Relaxed structures from a DFT study of the reaction N-H* + AlBr3 → N-AlBr2* + HBr (first ligand exchange) on AlN(10-10), with one NH2 on each top Al and one H on each top N

They can include metastable forms and reference structures, such as a clean host or a free molecule. Learned potentials proposed many of the starting structures, and made any amorphous part.

A slab (Al49Br3H36N60), relaxed in r2SCAN+rVV10 with the first 72 atoms held:
148
Lattice="10.556 0 0 -4.6852 8.7729 0 0 0 30" pbc="T T F"
H 1.182 0.505 6
H 3.919 1.971 6
H 6.657 3.428 6
H -1.161 4.895 6
H 1.577 6.352 6
H 4.315 7.818 6
H 2.739 0.37 6.476
H 5.476 1.83 6.475
H 8.215 3.294 6.476
H 0.396 4.754 6.476
H 3.135 6.218 6.476
H 5.872 7.679 6.476
N 1.778 0.233 6.77
N 4.515 1.695 6.77
N 7.253 3.156 6.771
N -0.566 4.62 6.77
N 2.173 6.081 6.771
N 4.91 7.544 6.77
H 8.093 1.277 7.665
H 0.274 2.738 7.665
H 3.012 4.201 7.665
H 5.75 5.662 7.665
H -2.068 7.125 7.665
H 0.67 8.586 7.665
Al 1.391 0.721 8.49
Al 4.128 2.183 8.49
Al 6.866 3.645 8.49
Al -0.952 5.107 8.49
Al 1.786 6.569 8.49
Al 4.524 8.031 8.49
N 8.298 0.921 8.607
N 0.48 2.384 8.607
N 3.218 3.846 8.607
N 5.956 5.308 8.607
N -1.863 6.77 8.607
N 0.875 8.232 8.607
N 3.023 0.95 9.423
N 5.761 2.412 9.423
N -2.057 3.875 9.423
N 0.681 5.337 9.423
N 3.418 6.799 9.423
N -4.4 8.261 9.423
Al 6.633 0.752 9.457
Al 9.371 2.214 9.457
Al 1.553 3.676 9.457
Al 4.29 5.138 9.457
Al 7.028 6.6 9.457
Al -0.79 8.062 9.457
Al 0.003 0.001 11.213
N 6.924 0.212 11.232
Al 2.741 1.463 11.213
N -0.894 1.674 11.232
Al 5.479 2.925 11.213
N 1.843 3.136 11.232
Al -2.339 4.387 11.213
N 4.581 4.598 11.232
Al 0.398 5.849 11.213
N -3.237 6.06 11.232
Al 3.136 7.311 11.213
N -0.499 7.522 11.232
Al 5.278 0.001 12.131
N 1.648 0.213 12.116
Al 8.016 1.463 12.131
N 4.386 1.676 12.116
Al 0.198 2.925 12.131
N 7.124 3.138 12.116
Al 2.936 4.387 12.131
N -0.694 4.6 12.116
Al 5.673 5.849 12.131
N 2.043 6.062 12.116
Al -2.145 7.311 12.131
N 4.781 7.524 12.116
Al 1.367 0.729 13.901
N 8.292 0.943 13.922
Al 4.112 2.196 13.901
N 0.474 2.407 13.918
Al 6.848 3.658 13.906
N 3.217 3.872 13.918
Al -0.972 5.118 13.91
N 5.955 5.331 13.92
Al 1.765 6.579 13.91
N -1.866 6.79 13.921
Al 4.497 8.039 13.904
N 0.874 8.253 13.921
Al 6.649 0.728 14.827
N 3.022 0.936 14.781
Al -1.173 2.196 14.82
N 5.76 2.405 14.802
Al 1.568 3.663 14.813
N -2.066 3.872 14.814
Al 4.31 5.123 14.825
N 0.67 5.335 14.818
Al -3.509 6.575 14.826
N 3.405 6.794 14.815
Al -0.77 8.036 14.815
N 6.145 8.244 14.792
Al 2.726 1.499 16.539
Al 10.524 0.023 16.556
N 6.913 0.208 16.63
N 9.652 1.678 16.603
Al 5.465 2.95 16.574
N 1.854 3.149 16.587
Al -2.342 4.4 16.599
N 4.608 4.615 16.606
Al 0.391 5.85 16.61
N -3.21 6.065 16.632
Al 3.119 7.324 16.601
N -0.494 7.514 16.618
N 1.64 0.219 17.358
N 4.386 1.652 17.396
N 7.124 3.115 17.439
N 4.789 7.504 17.428
Al 0.234 2.884 17.54
Al 2.975 4.349 17.538
N -0.68 4.562 17.456
N 2.058 6.029 17.46
Al -2.145 7.349 17.504
Al 0.581 8.771 17.521
Al 8.034 1.443 17.556
Al 5.703 5.847 17.568
H 1.385 0.601 18.285
H 4.13 2.08 18.311
H 6.959 3.412 18.404
H 4.584 7.862 18.372
H -0.844 4.769 18.456
H 1.955 6.253 18.462
N 0.646 2.277 19.209
N 3.433 3.7 19.183
N 8.349 0.921 19.264
N 6.02 5.542 19.323
N -1.888 7.322 19.386
N 0.67 8.404 19.383
H 1.606 2.411 19.507
H 4.339 4.051 19.492
H 9.299 1.024 19.607
H -2.116 8.273 19.686
H 1.643 8.311 19.681
H 6.789 5.063 19.779
H -2.655 6.771 19.783
H 5.034 0.47 19.875
H 7.745 1.143 20.045
H 0.076 2.589 19.989
H 2.807 3.88 19.96
H 5.398 5.878 20.047
Al -0.313 6.997 20.53
Br -1.339 4.728 20.855
Br 1.869 6.087 20.986
Br -0.896 8.332 22.323

A slab (Al49Br3H36N60), relaxed in r2SCAN+rVV10 with the first 72 atoms held:
148
Lattice="10.556 0 0 -4.6852 8.7729 0 0 0 30" pbc="T T F"
H 1.182 0.505 6
H 3.919 1.971 6
H 6.657 3.428 6
H -1.161 4.895 6
H 1.577 6.352 6
H 4.315 7.818 6
H 2.739 0.37 6.476
H 5.476 1.83 6.475
H 8.215 3.294 6.476
H 0.396 4.754 6.476
H 3.135 6.218 6.476
H 5.872 7.679 6.476
N 1.778 0.233 6.77
N 4.515 1.695 6.77
N 7.253 3.156 6.771
N -0.566 4.62 6.77
N 2.173 6.081 6.771
N 4.91 7.544 6.77
H 8.093 1.277 7.665
H 0.274 2.738 7.665
H 3.012 4.201 7.665
H 5.75 5.662 7.665
H -2.068 7.125 7.665
H 0.67 8.586 7.665
Al 1.391 0.721 8.49
Al 4.128 2.183 8.49
Al 6.866 3.645 8.49
Al -0.952 5.107 8.49
Al 1.786 6.569 8.49
Al 4.524 8.031 8.49
N 8.298 0.921 8.607
N 0.48 2.384 8.607
N 3.218 3.846 8.607
N 5.956 5.308 8.607
N -1.863 6.77 8.607
N 0.875 8.232 8.607
N 3.023 0.95 9.423
N 5.761 2.412 9.423
N -2.057 3.875 9.423
N 0.681 5.337 9.423
N 3.418 6.799 9.423
N -4.4 8.261 9.423
Al 6.633 0.752 9.457
Al 9.371 2.214 9.457
Al 1.553 3.676 9.457
Al 4.29 5.138 9.457
Al 7.028 6.6 9.457
Al -0.79 8.062 9.457
Al 0.003 0.001 11.213
N 6.924 0.212 11.232
Al 2.741 1.463 11.213
N -0.894 1.674 11.232
Al 5.479 2.925 11.213
N 1.843 3.136 11.232
Al -2.339 4.387 11.213
N 4.581 4.598 11.232
Al 0.398 5.849 11.213
N -3.237 6.06 11.232
Al 3.136 7.311 11.213
N -0.499 7.522 11.232
Al 5.278 0.001 12.131
N 1.648 0.213 12.116
Al 8.016 1.463 12.131
N 4.386 1.676 12.116
Al 0.198 2.925 12.131
N 7.124 3.138 12.116
Al 2.936 4.387 12.131
N -0.694 4.6 12.116
Al 5.673 5.849 12.131
N 2.043 6.062 12.116
Al -2.145 7.311 12.131
N 4.781 7.524 12.116
Al 1.37 0.732 13.905
N 8.293 0.942 13.925
Al 4.107 2.193 13.906
N 0.473 2.405 13.918
Al 6.848 3.657 13.906
N 3.212 3.868 13.918
Al -0.974 5.118 13.908
N 5.954 5.332 13.917
Al 1.762 6.58 13.906
N -1.863 6.793 13.917
Al 4.505 8.043 13.906
N 0.872 8.256 13.924
Al 6.65 0.729 14.823
N 3.016 0.941 14.801
Al -1.169 2.194 14.823
N 5.759 2.401 14.804
Al 1.562 3.659 14.817
N -2.065 3.865 14.81
Al 4.306 5.12 14.814
N 0.67 5.335 14.809
Al -3.507 6.582 14.819
N 3.408 6.795 14.801
Al -0.776 8.041 14.824
N -4.408 8.256 14.806
Al -0.001 0.024 16.586
N 6.924 0.207 16.641
Al 2.717 1.49 16.574
N 9.656 1.676 16.619
Al 5.464 2.957 16.572
N 1.832 3.137 16.594
Al -2.345 4.412 16.59
N 4.592 4.605 16.596
Al 0.377 5.862 16.595
N -3.214 6.066 16.596
Al 3.122 7.315 16.579
N -0.487 7.534 16.621
N 1.666 0.19 17.423
N 4.389 1.674 17.412
N 7.133 3.112 17.433
N -0.686 4.568 17.442
N 2.046 6.034 17.418
N 4.786 7.512 17.406
Al 5.267 0.02 17.509
Al 8.029 1.448 17.518
Al 2.953 4.356 17.525
Al 5.704 5.844 17.523
Al 0.217 2.908 17.559
Al -2.127 7.293 17.568
H 4.165 2.06 18.345
H 1.433 0.539 18.365
H 6.908 3.353 18.407
H -0.884 4.986 18.369
H 2.015 6.294 18.413
H 4.602 7.68 18.402
N 0.55 2.3 19.246
N 3.216 3.756 19.216
N 6.043 5.627 19.268
N -1.776 6.707 19.255
N 8.255 1.123 19.406
N 0.706 8.549 19.404
H 9.144 0.653 19.579
H 1.51 2.425 19.555
H 4.126 3.964 19.614
H -2.652 6.341 19.636
H 6.452 4.815 19.71
H 0.585 7.568 19.657
H 4.569 0.245 19.79
H 8.382 2.059 19.797
H 2.556 4.038 19.932
H 5.406 6.025 19.947
H -0.03 2.499 20.049
H -1.361 7.252 19.996
Br 3.248 6.962 20.445
Al 6.828 0.378 20.582
Br 6.058 2.703 20.751
Br 1.576 8.764 22.796

A slab (Al49Br3H36N60), relaxed in r2SCAN+rVV10 with the first 72 atoms held:
148
Lattice="10.556 0 0 -4.6852 8.7729 0 0 0 30" pbc="T T F"
H 1.182 0.505 6
H 3.919 1.971 6
H 6.657 3.428 6
H -1.161 4.895 6
H 1.577 6.352 6
H 4.315 7.818 6
H 2.739 0.37 6.476
H 5.476 1.83 6.475
H 8.215 3.294 6.476
H 0.396 4.754 6.476
H 3.135 6.218 6.476
H 5.872 7.679 6.476
N 1.778 0.233 6.77
N 4.515 1.695 6.77
N 7.253 3.156 6.771
N -0.566 4.62 6.77
N 2.173 6.081 6.771
N 4.91 7.544 6.77
H 8.093 1.277 7.665
H 0.274 2.738 7.665
H 3.012 4.201 7.665
H 5.75 5.662 7.665
H -2.068 7.125 7.665
H 0.67 8.586 7.665
Al 1.391 0.721 8.49
Al 4.128 2.183 8.49
Al 6.866 3.645 8.49
Al -0.952 5.107 8.49
Al 1.786 6.569 8.49
Al 4.524 8.031 8.49
N 8.298 0.921 8.607
N 0.48 2.384 8.607
N 3.218 3.846 8.607
N 5.956 5.308 8.607
N -1.863 6.77 8.607
N 0.875 8.232 8.607
N 3.023 0.95 9.423
N 5.761 2.412 9.423
N -2.057 3.875 9.423
N 0.681 5.337 9.423
N 3.418 6.799 9.423
N -4.4 8.261 9.423
Al 6.633 0.752 9.457
Al 9.371 2.214 9.457
Al 1.553 3.676 9.457
Al 4.29 5.138 9.457
Al 7.028 6.6 9.457
Al -0.79 8.062 9.457
Al 0.003 0.001 11.213
N 6.924 0.212 11.232
Al 2.741 1.463 11.213
N -0.894 1.674 11.232
Al 5.479 2.925 11.213
N 1.843 3.136 11.232
Al -2.339 4.387 11.213
N 4.581 4.598 11.232
Al 0.398 5.849 11.213
N -3.237 6.06 11.232
Al 3.136 7.311 11.213
N -0.499 7.522 11.232
Al 5.278 0.001 12.131
N 1.648 0.213 12.116
Al 8.016 1.463 12.131
N 4.386 1.676 12.116
Al 0.198 2.925 12.131
N 7.124 3.138 12.116
Al 2.936 4.387 12.131
N -0.694 4.6 12.116
Al 5.673 5.849 12.131
N 2.043 6.062 12.116
Al -2.145 7.311 12.131
N 4.781 7.524 12.116
Al 1.369 0.732 13.911
N 8.295 0.944 13.917
Al 4.107 2.196 13.906
N 0.473 2.404 13.92
Al 6.846 3.656 13.908
N 3.215 3.87 13.917
Al -0.976 5.117 13.904
N 5.955 5.331 13.923
Al 1.768 6.58 13.903
N -1.871 6.791 13.919
Al 4.507 8.044 13.904
N 0.871 8.253 13.918
Al 6.65 0.735 14.813
N 3.019 0.945 14.812
Al 9.383 2.192 14.828
N 5.751 2.404 14.805
Al 1.57 3.653 14.817
N -2.065 3.871 14.811
Al 4.31 5.114 14.826
N 0.672 5.329 14.798
Al -3.513 6.579 14.832
N 3.417 6.791 14.796
Al -0.779 8.043 14.806
N -4.407 8.253 14.814
Al -0.012 0.024 16.594
N 6.924 0.216 16.599
Al 2.724 1.492 16.592
N 9.654 1.671 16.613
Al 5.475 2.943 16.589
N 1.85 3.141 16.6
Al 8.192 4.4 16.592
N 4.593 4.593 16.612
Al 0.381 5.866 16.565
N -3.227 6.07 16.632
Al 3.133 7.341 16.563
N -0.506 7.519 16.595
N 1.656 0.2 17.436
N 4.399 1.649 17.447
N 7.135 3.104 17.431
N -0.687 4.585 17.419
N 2.055 6.046 17.377
N 4.788 7.497 17.436
Al 0.218 2.896 17.538
Al 2.955 4.374 17.537
Al -2.133 7.323 17.522
Al 0.602 8.749 17.481
Al 8.029 1.445 17.57
Al 5.691 5.816 17.575
H 1.436 0.595 18.369
H 4.292 1.923 18.434
H 6.903 3.501 18.36
H -0.802 4.789 18.413
H 2.013 6.306 18.361
H 4.587 7.778 18.4
N 0.496 2.4 19.232
N 8.153 0.942 19.309
N 3.128 4.217 19.317
N 6.037 5.241 19.25
H 0.809 7.152 19.34
N 0.723 8.162 19.265
N -1.829 7.127 19.377
H 1.329 2.642 19.749
H -1.481 6.23 19.715
H 1.591 8.527 19.672
H 8.984 0.607 19.777
H 3.656 3.528 19.841
H 5.236 4.983 19.815
H -0.226 2.146 19.888
H 6.782 5.52 19.869
H -2.724 7.239 19.858
H 7.593 1.421 20.008
H 2.432 4.589 19.951
Al -0.71 8.373 20.636
Br 4.993 1.808 21.008
Br 1.889 0.287 21.558
Br 0.143 6.686 22.012

A slab (Al49Br3H36N60), relaxed in r2SCAN+rVV10 with the first 72 atoms held:
148
Lattice="10.556 0 0 -4.6852 8.7729 0 0 0 30" pbc="T T F"
H 1.182 0.505 6
H 3.92 1.971 6
H 6.657 3.428 6
H -1.161 4.895 6
H 1.577 6.352 6
H 4.315 7.818 6
H 2.739 0.37 6.476
H 5.476 1.83 6.475
H 8.215 3.294 6.476
H 0.396 4.754 6.476
H 3.135 6.218 6.476
H 5.872 7.679 6.476
N 1.778 0.233 6.77
N 4.515 1.695 6.77
N 7.253 3.156 6.77
N -0.566 4.62 6.77
N 2.173 6.081 6.771
N 4.91 7.544 6.77
H 8.093 1.277 7.665
H 0.274 2.738 7.665
H 3.012 4.201 7.665
H 5.75 5.662 7.665
H -2.068 7.125 7.665
H 0.67 8.586 7.665
Al 1.391 0.721 8.49
Al 4.128 2.183 8.49
Al 6.866 3.645 8.49
Al -0.952 5.107 8.49
Al 1.786 6.569 8.49
Al 4.524 8.031 8.49
N 8.298 0.921 8.608
N 0.48 2.384 8.607
N 3.218 3.846 8.607
N 5.956 5.308 8.607
N -1.863 6.77 8.607
N 0.875 8.232 8.607
N 3.023 0.95 9.423
N 5.761 2.412 9.423
N -2.057 3.875 9.423
N 0.681 5.337 9.423
N 3.418 6.799 9.423
N -4.4 8.261 9.423
Al 6.633 0.752 9.457
Al 9.371 2.214 9.457
Al 1.553 3.676 9.457
Al 4.29 5.138 9.457
Al 7.028 6.6 9.457
Al -0.79 8.062 9.457
Al 0.003 0.001 11.213
N 6.924 0.212 11.232
Al 2.741 1.463 11.213
N -0.894 1.674 11.232
Al 5.479 2.925 11.213
N 1.844 3.136 11.232
Al -2.339 4.387 11.213
N 4.581 4.598 11.232
Al 0.398 5.849 11.213
N -3.237 6.06 11.232
Al 3.136 7.311 11.213
N -0.499 7.522 11.232
Al 5.278 0.001 12.131
N 1.648 0.214 12.116
Al 8.016 1.463 12.131
N 4.386 1.676 12.116
Al 0.198 2.925 12.131
N 7.124 3.138 12.116
Al 2.936 4.387 12.131
N -0.694 4.6 12.116
Al 5.673 5.849 12.131
N 2.043 6.062 12.116
Al -2.145 7.311 12.131
N 4.781 7.524 12.116
Al 1.368 0.729 13.906
N 8.29 0.943 13.921
Al 4.108 2.193 13.9
N 0.476 2.405 13.919
Al 6.848 3.657 13.906
N 3.214 3.87 13.918
Al -0.971 5.122 13.904
N 5.953 5.331 13.92
Al 1.766 6.579 13.91
N -1.864 6.795 13.921
Al 4.498 8.043 13.904
N 0.874 8.252 13.925
Al 6.65 0.726 14.83
N 3.022 0.939 14.792
Al -1.173 2.197 14.818
N 5.755 2.398 14.795
Al 1.567 3.657 14.82
N -2.059 3.875 14.8
Al 4.306 5.121 14.82
N 0.672 5.332 14.815
Al -3.511 6.585 14.822
N 3.408 6.796 14.818
Al -0.77 8.038 14.827
N 6.139 8.252 14.798
Al 10.532 0.026 16.572
N 6.927 0.208 16.641
Al 2.724 1.489 16.56
N 9.641 1.675 16.603
Al 5.458 2.948 16.562
N 1.845 3.146 16.603
Al -2.349 4.424 16.574
N 4.587 4.606 16.602
Al 0.386 5.851 16.598
N -3.217 6.081 16.61
Al 3.128 7.326 16.601
N -0.484 7.512 16.63
N 1.643 0.211 17.367
N 4.396 1.643 17.416
N 7.117 3.149 17.382
N -0.686 4.562 17.449
N 2.055 6.031 17.447
N 4.793 7.502 17.448
Al 8.008 1.499 17.538
Al 0.218 2.873 17.544
Al 2.967 4.352 17.541
Al 5.707 5.82 17.544
Al -2.146 7.346 17.547
Al 0.598 8.749 17.535
H 1.42 0.623 18.294
H 4.143 2.028 18.34
H 6.889 3.531 18.316
H -0.813 4.841 18.426
H 1.917 6.283 18.429
H 4.652 7.761 18.429
N 0.583 2.208 19.195
N 3.345 3.776 19.226
N 6.121 5.262 19.233
N -1.917 7.245 19.336
N 8.015 1.323 19.35
N 0.874 8.538 19.432
H 4.302 3.881 19.54
H 6.281 0.516 19.572
H 6.991 5.665 19.573
H 1.406 2.52 19.692
H 4.665 0.127 19.781
H 8.475 0.617 19.908
H -0.157 2.035 19.86
H 7.983 2.173 19.901
H -1.415 6.564 19.889
H -2.572 7.717 19.947
H 2.76 4.055 20.005
H 5.45 5.376 19.982
Br 0.449 5.276 20.815
Al 1.301 7.429 20.939
Br 3.601 7.12 20.982
Br 0.492 8.574 22.723

A slab (Al48H36N60), relaxed in r2SCAN+rVV10 with the first 72 atoms held:
144
Lattice="10.556 0 0 -4.6852 8.7729 0 0 0 30" pbc="T T F"
H 1.182 0.505 6
H 3.92 1.971 6
H 6.657 3.428 6
H -1.161 4.895 6
H 1.577 6.352 6
H 4.315 7.818 6
H 2.739 0.37 6.476
H 5.476 1.83 6.475
H 8.215 3.294 6.476
H 0.396 4.754 6.476
H 3.135 6.218 6.476
H 5.872 7.679 6.476
N 1.778 0.233 6.77
N 4.515 1.695 6.77
N 7.253 3.156 6.77
N -0.566 4.62 6.77
N 2.173 6.081 6.771
N 4.91 7.544 6.77
H 8.093 1.277 7.665
H 0.274 2.738 7.665
H 3.012 4.201 7.665
H 5.75 5.662 7.665
H -2.068 7.125 7.665
H 0.67 8.586 7.665
Al 1.391 0.721 8.49
Al 4.128 2.183 8.49
Al 6.866 3.645 8.49
Al -0.952 5.107 8.49
Al 1.786 6.569 8.49
Al 4.524 8.031 8.49
N 8.298 0.921 8.608
N 0.48 2.384 8.607
N 3.218 3.846 8.607
N 5.956 5.308 8.607
N -1.863 6.77 8.607
N 0.875 8.232 8.607
N 3.023 0.95 9.423
N 5.761 2.412 9.423
N -2.057 3.875 9.423
N 0.681 5.337 9.423
N 3.418 6.799 9.423
N -4.4 8.261 9.423
Al 6.633 0.752 9.457
Al 9.371 2.214 9.457
Al 1.553 3.676 9.457
Al 4.29 5.138 9.457
Al 7.028 6.6 9.457
Al -0.79 8.062 9.457
Al 0.003 0.001 11.213
N 6.924 0.212 11.232
Al 2.741 1.463 11.213
N -0.894 1.674 11.232
Al 5.479 2.925 11.213
N 1.844 3.136 11.232
Al -2.339 4.387 11.213
N 4.581 4.598 11.232
Al 0.398 5.849 11.213
N -3.237 6.06 11.232
Al 3.136 7.311 11.213
N -0.499 7.522 11.232
Al 5.278 0.001 12.131
N 1.648 0.214 12.116
Al 8.016 1.463 12.131
N 4.386 1.676 12.116
Al 0.198 2.925 12.131
N 7.124 3.138 12.116
Al 2.936 4.387 12.131
N -0.694 4.6 12.116
Al 5.673 5.849 12.131
N 2.043 6.062 12.116
Al -2.145 7.311 12.131
N 4.781 7.524 12.116
Al 1.37 0.733 13.906
N 8.295 0.944 13.918
Al 4.107 2.196 13.905
N 0.476 2.406 13.92
Al 6.845 3.657 13.906
N 3.213 3.869 13.921
Al -0.973 5.118 13.906
N 5.951 5.33 13.921
Al 1.766 6.58 13.906
N -1.868 6.792 13.919
Al 4.504 8.043 13.906
N 0.871 8.254 13.919
Al 6.649 0.733 14.819
N 3.017 0.946 14.806
Al -1.169 2.193 14.822
N 5.752 2.406 14.806
Al 1.569 3.655 14.824
N -2.064 3.867 14.805
Al 4.306 5.117 14.825
N 0.673 5.329 14.803
Al -3.512 6.579 14.823
N 3.413 6.792 14.803
Al -0.777 8.042 14.819
N -4.405 8.254 14.805
Al -0.005 0.024 16.581
N 6.928 0.22 16.606
Al 2.723 1.483 16.581
N -0.891 1.677 16.611
Al 5.469 2.948 16.581
N 1.848 3.138 16.616
Al 8.198 4.405 16.581
N 4.582 4.597 16.617
Al 0.382 5.871 16.577
N -3.237 6.061 16.612
Al 3.123 7.334 16.578
N -0.505 7.525 16.606
N 1.663 0.194 17.433
N 4.397 1.651 17.426
N 7.129 3.113 17.432
N -0.69 4.58 17.424
N 2.054 6.036 17.42
N 4.792 7.508 17.423
Al 8.032 1.448 17.544
Al 0.207 2.906 17.546
Al 2.946 4.374 17.55
Al 5.686 5.833 17.548
Al -2.139 7.29 17.545
Al 0.615 8.737 17.529
H 1.838 6.447 18.34
H 1.435 0.56 18.369
H 4.257 1.895 18.406
H 6.948 3.507 18.368
H -0.831 4.946 18.373
H 4.572 7.833 18.372
N 0.892 8.235 19.243
N 8.335 0.939 19.272
N 0.533 2.38 19.268
N 3.141 4.034 19.332
N 5.955 5.276 19.27
N -1.867 6.768 19.275
H 9.286 0.985 19.614
H 1.401 2.779 19.618
H -2.39 5.98 19.634
H 5.106 4.87 19.652
H 1.749 8.409 19.746
H 3.631 3.299 19.819
H 0.272 7.627 19.756
H 6.282 5.961 19.94
H 7.729 1.257 20.018
H -0.172 2.547 19.974
H 2.719 4.638 20.023
H -1.801 7.451 20.018

A slab (Al49Br2H35N60), relaxed in r2SCAN+rVV10 with the first 72 atoms held:
146
Lattice="10.556 0 0 -4.6852 8.7729 0 0 0 30" pbc="T T F"
H 1.182 0.505 6
H 3.919 1.971 6
H 6.657 3.428 6
H -1.161 4.895 6
H 1.577 6.352 6
H 4.315 7.818 6
H 2.739 0.37 6.476
H 5.476 1.83 6.475
H 8.215 3.294 6.476
H 0.396 4.754 6.475
H 3.135 6.218 6.476
H 5.872 7.679 6.476
N 1.778 0.233 6.77
N 4.515 1.695 6.77
N 7.253 3.156 6.771
N -0.566 4.62 6.77
N 2.173 6.081 6.771
N 4.91 7.544 6.77
H 8.093 1.277 7.665
H 0.274 2.738 7.665
H 3.012 4.201 7.665
H 5.75 5.662 7.665
H -2.068 7.125 7.665
H 0.67 8.586 7.665
Al 1.391 0.721 8.49
Al 4.128 2.183 8.49
Al 6.866 3.645 8.49
Al -0.952 5.107 8.49
Al 1.786 6.569 8.49
Al 4.524 8.031 8.49
N 8.298 0.921 8.607
N 0.48 2.384 8.607
N 3.218 3.846 8.607
N 5.956 5.308 8.607
N -1.863 6.77 8.607
N 0.875 8.232 8.607
N 3.023 0.95 9.423
N 5.761 2.412 9.423
N -2.057 3.875 9.423
N 0.681 5.337 9.423
N 3.418 6.799 9.423
N -4.4 8.261 9.423
Al 6.633 0.752 9.457
Al 9.371 2.214 9.457
Al 1.553 3.676 9.457
Al 4.29 5.138 9.457
Al 7.028 6.6 9.457
Al -0.79 8.062 9.457
Al 0.003 0.001 11.213
N 6.924 0.212 11.232
Al 2.741 1.463 11.213
N -0.894 1.674 11.232
Al 5.479 2.925 11.213
N 1.843 3.136 11.232
Al -2.339 4.387 11.213
N 4.581 4.598 11.232
Al 0.398 5.849 11.213
N -3.237 6.06 11.232
Al 3.136 7.311 11.213
N -0.499 7.522 11.232
Al 5.278 0.001 12.131
N 1.648 0.213 12.116
Al 8.016 1.463 12.131
N 4.386 1.676 12.116
Al 0.198 2.925 12.131
N 7.124 3.138 12.116
Al 2.936 4.387 12.131
N -0.694 4.6 12.116
Al 5.673 5.849 12.131
N 2.043 6.062 12.116
Al -2.145 7.311 12.131
N 4.781 7.524 12.116
Al 1.372 0.73 13.909
N 8.29 0.944 13.917
Al 4.108 2.194 13.903
N 0.476 2.403 13.92
Al 6.847 3.654 13.909
N 3.213 3.869 13.919
Al -0.97 5.122 13.905
N 5.953 5.328 13.92
Al 1.766 6.579 13.91
N -1.865 6.795 13.917
Al 4.499 8.043 13.905
N 0.872 8.252 13.921
Al 6.649 0.727 14.823
N 3.024 0.945 14.808
Al 9.382 2.193 14.817
N 5.749 2.4 14.808
Al 1.564 3.656 14.814
N -2.058 3.871 14.799
Al 4.307 5.121 14.814
N 0.672 5.33 14.813
Al -3.51 6.583 14.817
N 3.412 6.794 14.813
Al -0.772 8.038 14.823
N 6.144 8.251 14.799
Al 10.527 0.019 16.571
N 6.929 0.213 16.614
Al 2.735 1.481 16.584
N 9.643 1.668 16.602
Al 5.464 2.938 16.584
N 1.849 3.137 16.606
Al -2.34 4.422 16.571
N 4.58 4.595 16.606
Al 0.409 5.877 16.603
N -3.219 6.075 16.602
Al 3.104 7.316 16.603
N -0.501 7.52 16.614
N 1.634 0.214 17.389
N 7.129 3.148 17.389
N -0.674 4.573 17.439
N 4.79 7.491 17.439
Al 7.998 1.48 17.54
N 4.41 1.627 17.475
Al 0.207 2.875 17.535
Al 2.919 4.419 17.452
Al 5.711 5.814 17.535
N 2.036 6.074 17.491
Al -2.148 7.337 17.539
Al 0.631 8.703 17.543
H 1.476 0.604 18.332
H 6.893 3.498 18.331
H 4.239 1.948 18.432
H -0.817 4.832 18.421
H 4.655 7.753 18.422
N 0.509 2.241 19.223
N 6.073 5.21 19.223
N 7.999 1.245 19.331
N 2.955 4.351 19.322
N -1.952 7.205 19.331
N 0.999 8.021 19.275
Al 1.954 6.23 19.419
H -0.247 1.627 19.518
H 7.003 5.502 19.517
H 2.432 3.609 19.776
H 3.862 4.373 19.777
H 0.109 7.943 19.774
H 1.566 8.719 19.764
H 8.316 0.463 19.889
H 8.008 2.067 19.922
H -1.474 6.51 19.888
H -2.64 7.653 19.923
H 0.586 2.909 19.983
H 5.473 5.512 19.983
Br 0.315 5.27 20.878
Br 3.665 7.056 20.876
